Relaxed structures from a DFT study of a recoiling Al atom in Al2O3; corundum structure, bonded to 6 O, 190-atom cell at 0 K, 37° from pointing at a bonded neighbour, on a line that passes 0.6 Å from the Al atom 2.7 Å ahead

They can include metastable forms, forms that only their symmetry keeps from distorting, and reference structures, such as a clean host or a free molecule. Many lattices were held, and may come from another functional. Learned potentials proposed many of the starting structures, and made any amorphous part.

A supercell after a recoil (76 Al and 114 O atoms), relaxed in r2SCAN:
190
Lattice="11.8813 -1.3719 -4.3244 -7.1288 -9.6036 -4.3244 -4.7525 10.9755 -4.3244" pbc="T T T"
O -0.528 -1.434 -11.901
Al 0.064 0.094 -11.109
Al 2.54 -1.291 -10.835
Al 0.09 -2.714 -10.582
Al -2.224 1.467 -10.598
Al 2.514 1.528 -10.586
O 3.276 -5.267 -9.764
O 1.118 -4.022 -9.762
O 3.27 -2.622 -9.774
O 1.03 -1.256 -9.768
O 3.331 0.001 -9.772
O -1.263 0.055 -9.753
O 0.883 1.303 -9.763
O 3.282 2.874 -9.758
O 1.078 4.179 -9.767
O 3.314 5.324 -9.801
O -1.445 -2.78 -9.68
O -3.863 -1.162 -9.721
O -6.079 0.134 -9.673
O -3.851 1.357 -9.742
O -1.471 2.925 -9.747
Al -6.901 -1.338 -8.974
Al 0.162 -5.418 -8.902
Al 4.931 -5.402 -8.881
Al -2.235 -1.304 -8.913
Al -4.577 2.834 -8.91
Al 0.188 2.852 -8.896
Al 4.887 2.854 -8.909
Al -9.326 0.075 -8.819
Al 2.545 -1.289 -8.531
Al 2.545 4.39 -8.453
Al 4.722 8.215 -8.467
Al 4.915 -8.134 -8.439
Al 2.517 -4.077 -8.4
Al -2.218 -4.031 -8.426
Al -4.569 0.081 -8.442
Al 0.133 0.126 -8.401
Al 4.975 0.089 -8.386
Al -2.207 4.203 -8.428
O 4.16 -4.108 -7.658
O 4.007 -9.503 -7.592
O 1.826 -8.254 -7.583
O -0.552 -6.671 -7.592
O 4.188 -6.66 -7.599
O -3.119 -5.402 -7.583
O 1.62 -5.421 -7.589
O 6.369 -5.412 -7.603
O -0.553 -4.15 -7.589
O -5.311 -4.135 -7.573
O -7.687 -2.518 -7.573
O -2.928 -2.541 -7.575
O 6.558 -2.532 -7.618
O -5.53 -1.265 -7.574
O -0.721 -1.284 -7.595
O -10.114 -1.217 -7.575
O -2.926 -0.017 -7.586
O 6.589 -0.018 -7.592
O -7.823 0.05 -7.565
O -10.066 1.414 -7.574
O 4.178 1.536 -7.599
O -5.293 1.57 -7.587
O -0.572 1.579 -7.587
O -7.901 2.799 -7.602
O -3.128 2.836 -7.587
O 1.622 2.839 -7.606
O 6.38 2.812 -7.595
O -5.32 4.084 -7.578
O -0.581 4.086 -7.574
O 4.203 4.069 -7.584
O -2.951 5.678 -7.583
O 6.617 5.678 -7.572
O -0.759 6.927 -7.588
O 4.213 9.799 -7.576
O 1.81 -2.586 -7.538
O 4.024 -1.255 -7.522
O 1.776 -0.014 -7.522
O 1.765 5.61 -7.467
O 4.105 6.925 -7.459
O 1.789 8.284 -7.45
Al -2.196 -6.767 -6.758
Al -9.323 -2.75 -6.766
Al -6.891 1.51 -6.764
Al 2.561 -6.782 -6.737
Al 7.331 -6.751 -6.725
Al -4.564 -2.667 -6.734
Al 0.146 -2.674 -6.724
Al 4.93 -2.696 -6.704
Al 7.307 1.449 -6.738
Al -2.216 1.467 -6.744
Al 2.537 1.51 -6.745
Al 4.902 5.546 -6.73
Al -4.603 5.585 -6.748
Al 0.172 5.565 -6.737
Al 2.562 9.684 -6.735
Al 2.554 6.933 -6.482
Al -2.179 -9.513 -6.298
Al -4.578 -5.39 -6.275
Al 0.173 -5.408 -6.259
Al -6.88 -1.32 -6.255
Al -2.212 -1.278 -6.264
Al -4.57 2.846 -6.264
Al 0.17 2.843 -6.268
Al 4.93 2.825 -6.272
Al -2.204 6.919 -6.299
Al 4.959 -5.386 -6.222
Al 7.314 -1.326 -6.232
Al -7.015 6.96 -6.235
Al 2.54 -1.263 -6.076
O -3.866 -9.591 -5.502
O 5.517 -3.903 -5.484
O 8.306 -2.552 -5.489
O -1.426 8.417 -5.502
O -3.679 9.654 -5.5
O -6.206 -8.059 -5.419
O -1.478 -8.034 -5.418
O -3.653 -6.764 -5.44
O 1.085 -6.779 -5.423
O -6.226 -5.519 -5.422
O -1.468 -5.511 -5.433
O 3.259 -5.529 -5.437
O -3.853 -3.916 -5.43
O 0.893 -3.926 -5.423
O -6.037 -2.67 -5.424
O -1.294 -2.659 -5.433
O 3.419 -2.638 -5.407
O -3.865 -1.387 -5.44
O 0.873 -1.39 -5.401
O 5.669 -1.39 -5.43
O -6.258 0.216 -5.44
O -1.477 0.206 -5.443
O 3.284 0.226 -5.399
O 8.035 0.215 -5.429
O 10.604 1.449 -5.425
O -3.676 1.47 -5.436
O 1.088 1.468 -5.429
O 5.846 1.456 -5.43
O -6.266 2.706 -5.43
O -1.484 2.721 -5.425
O 3.278 2.73 -5.429
O 8.039 2.729 -5.427
O -3.852 4.315 -5.423
O 0.868 4.277 -5.368
O 5.671 4.301 -5.432
O -6.022 5.572 -5.425
O -1.301 5.577 -5.407
O 3.483 5.567 -5.405
O 0.903 6.801 -5.404
O -3.836 6.864 -5.405
O -6.246 8.417 -5.429
Al -4.557 -8.1 -4.629
Al -2.215 -4.036 -4.57
Al 2.57 -4.033 -4.597
Al 9.679 0.039 -4.6
Al -4.563 0.086 -4.567
Al 0.15 0.108 -4.589
Al 4.954 0.061 -4.585
Al -2.203 4.199 -4.585
Al 2.546 4.228 -4.604
Al -4.657 8.329 -4.616
Al -2.196 -6.769 -4.121
Al 5.106 -2.779 -4.128
Al -4.577 -2.657 -4.061
Al 0.139 -2.664 -4.097
Al -2.204 1.469 -4.111
Al 2.564 1.489 -4.111
Al 7.317 1.451 -4.104
Al -4.593 5.559 -4.118
Al 0.184 5.566 -4.112
O -5.315 -6.928 -3.27
O -2.931 -5.319 -3.31
O -0.754 -4.03 -3.26
O -2.926 -2.769 -3.281
O 1.802 -2.783 -3.29
O -0.57 -1.165 -3.274
O 4.235 -1.18 -3.302
O -3.111 0.11 -3.312
O 1.63 0.096 -3.301
O -0.546 1.367 -3.279
O 4.207 1.358 -3.267
O -2.929 2.944 -3.263
O 1.827 2.941 -3.251
O -2.947 5.452 -3.271
O 6.399 0.102 -3.247
O -0.754 4.216 -3.244
Al 2.579 -1.297 -2.639
Al -2.233 -1.256 -2.406
Al 0.179 2.838 -2.427
Al 0.163 0.09 -1.97
Al -2.201 4.173 -1.938
O -1.412 -0.001 -1.107
